Relaxed surfaces of Ce4Ni3Ga (Pmm2)

Miller indices refer to the conventional cell with roughly a = 3.8 Å, b = 4.3 Å, c = 10.6 Å. A slab's termination, or an adsorbate's site, needn't be the most stable one. Unless it was free, the lattice is the bulk crystal's, which may come from another functional.

A (001) slab (4 Ce, 1 Ga and 3 Ni atoms, net moment 3.5 μB), relaxed in RPBE with the first 4 atoms held:
8
Lattice="3.7021 0 0 0 4.3442 0 0 0 24.3429" pbc="T T F"
Ce 0 0 6.669
Ga 1.851 2.172 7.508
Ni 1.851 0 8.984
Ce 0 2.172 9.934
Ce 1.851 0 12.388
Ni 0 2.172 13.071
Ni 0 0 14.593
Ce 1.851 2.172 15.299

A (001) slab (4 Ce, 1 Ga and 3 Ni atoms, net moment 3.5 μB), relaxed in RPBE with the first 4 atoms held:
8
Lattice="3.7021 0 0 0 4.3442 0 0 0 24.3429" pbc="T T F"
Ce 1.851 2.172 6.583
Ni 0 0 7.287
Ni 0 2.172 8.834
Ce 1.851 0 9.483
Ce 0 2.172 11.946
Ni 1.851 0 12.993
Ga 1.851 2.172 14.395
Ce 0 0 15.24

A (001) slab with C added as an adsorbate (1 C, 16 Ce, 4 Ga and 12 Ni atoms, net moment 13.3 μB), relaxed in RPBE with the first 16 atoms held:
33
Lattice="7.4042 4.3442 0 -7.4042 4.3442 0 0 0 24.3429" pbc="T T F"
Ce 0 0 6.669
Ce -3.702 4.344 6.669
Ce 0 4.344 6.669
Ce 3.702 4.344 6.669
Ga -1.851 2.172 7.508
Ga 1.851 2.172 7.508
Ga -1.851 6.516 7.508
Ga 1.851 6.516 7.508
Ni -5.553 4.344 8.984
Ni -1.851 4.344 8.984
Ni 1.851 4.344 8.984
Ni 5.553 4.344 8.984
Ce -3.702 2.172 9.934
Ce 0 2.172 9.934
Ce 3.702 2.172 9.934
Ce 0 6.516 9.934
Ce -1.858 4.344 12.398
Ce 1.851 4.344 12.414
Ce 5.56 4.344 12.398
Ce -5.553 4.344 12.503
Ni -3.631 2.163 13.103
Ni -0.072 2.181 13.103
Ni -3.631 6.526 13.103
Ni -0.072 6.507 13.103
Ni -0.115 4.344 14.606
Ni 3.817 4.344 14.606
Ni -3.645 4.344 14.673
Ni 7.348 4.344 14.673
C -5.553 4.344 15.104
Ce -1.851 2.172 15.372
Ce 1.851 2.3 15.423
Ce 1.851 6.389 15.423
Ce -1.851 6.516 15.372

A (001) slab with C added as an adsorbate (1 C, 16 Ce, 4 Ga and 12 Ni atoms, net moment 12.5 μB), relaxed in RPBE with the first 16 atoms held:
33
Lattice="7.4042 4.3442 0 -7.4042 4.3442 0 0 0 24.3429" pbc="T T F"
Ce 0 0 6.669
Ce -3.702 4.344 6.669
Ce 0 4.344 6.669
Ce 3.702 4.344 6.669
Ga -1.851 2.172 7.508
Ga 1.851 2.172 7.508
Ga -1.851 6.516 7.508
Ga 1.851 6.516 7.508
Ni -5.553 4.344 8.984
Ni -1.851 4.344 8.984
Ni 1.851 4.344 8.984
Ni 5.553 4.344 8.984
Ce -3.702 2.172 9.934
Ce 0 2.172 9.934
Ce 3.702 2.172 9.934
Ce 0 6.516 9.934
Ce -5.586 4.266 12.449
Ce -1.874 4.267 12.448
Ce 1.818 4.422 12.449
Ce 5.53 4.422 12.448
Ni 3.671 6.516 12.986
Ni 0.084 2.172 13.097
Ni -0.155 6.516 13.093
Ni 3.666 2.172 13.177
Ni -3.747 4.216 14.601
Ni -0.044 4.345 14.639
Ni 7.36 4.344 14.639
Ni 3.658 4.472 14.601
C 3.655 6.516 14.905
Ce 1.867 2.172 15.311
Ce -1.961 6.516 15.31
Ce -1.603 2.172 15.649
Ce 1.508 6.516 15.646

A (001) slab with O added as an adsorbate (16 Ce, 4 Ga, 12 Ni and 1 O atoms, net moment 13.2 μB), relaxed in RPBE with the first 16 atoms held:
33
Lattice="7.4042 4.3442 0 -7.4042 4.3442 0 0 0 24.3429" pbc="T T F"
Ce 0 0 6.669
Ce -3.702 4.344 6.669
Ce 0 4.344 6.669
Ce 3.702 4.344 6.669
Ga -1.851 2.172 7.508
Ga 1.851 2.172 7.508
Ga -1.851 6.516 7.508
Ga 1.851 6.516 7.508
Ni -5.553 4.344 8.984
Ni -1.851 4.344 8.984
Ni 1.851 4.344 8.984
Ni 5.553 4.344 8.984
Ce -3.702 2.172 9.934
Ce 0 2.172 9.934
Ce 3.702 2.172 9.934
Ce 0 6.516 9.934
Ce -5.591 4.293 12.404
Ce -1.841 4.294 12.404
Ce 1.813 4.396 12.404
Ce 5.563 4.394 12.404
Ni 3.691 2.172 12.917
Ni 0.018 2.172 13.061
Ni -0.055 6.516 13.059
Ni 3.689 6.516 13.102
Ni 3.68 4.266 14.393
Ni -3.724 4.422 14.393
Ni -0.025 4.346 14.603
Ni 7.379 4.343 14.603
Ce 1.799 2.172 15.225
Ce -1.836 6.516 15.227
Ce -1.967 2.172 15.569
Ce 1.932 6.516 15.568
O 3.685 6.516 16.757

A (001) slab with O added as an adsorbate (16 Ce, 4 Ga, 12 Ni and 1 O atoms, net moment 13.3 μB), relaxed in RPBE with the first 16 atoms held:
33
Lattice="7.4042 4.3442 0 -7.4042 4.3442 0 0 0 24.3429" pbc="T T F"
Ce 0 0 6.669
Ce -3.702 4.344 6.669
Ce 0 4.344 6.669
Ce 3.702 4.344 6.669
Ga -1.851 2.172 7.508
Ga 1.851 2.172 7.508
Ga -1.851 6.516 7.508
Ga 1.851 6.516 7.508
Ni -5.553 4.344 8.984
Ni -1.851 4.344 8.984
Ni 1.851 4.344 8.984
Ni 5.553 4.344 8.984
Ce -3.702 2.172 9.934
Ce 0 2.172 9.934
Ce 3.702 2.172 9.934
Ce 0 6.516 9.934
Ce -1.856 4.333 12.399
Ce 1.858 4.333 12.399
Ce -5.558 4.376 12.414
Ce 5.56 4.376 12.414
Ni -3.736 2.194 13.048
Ni 0.001 2.18 13.016
Ni 3.739 2.194 13.047
Ni 0.001 6.59 13.086
Ni 0 4.387 14.516
Ni -3.732 4.381 14.578
Ni 3.733 4.38 14.578
Ni 0 8.579 14.715
Ce -1.869 6.494 15.278
Ce 1.871 6.493 15.278
Ce -1.817 2.185 15.441
Ce 1.818 2.185 15.44
O 0.001 1.258 16.238
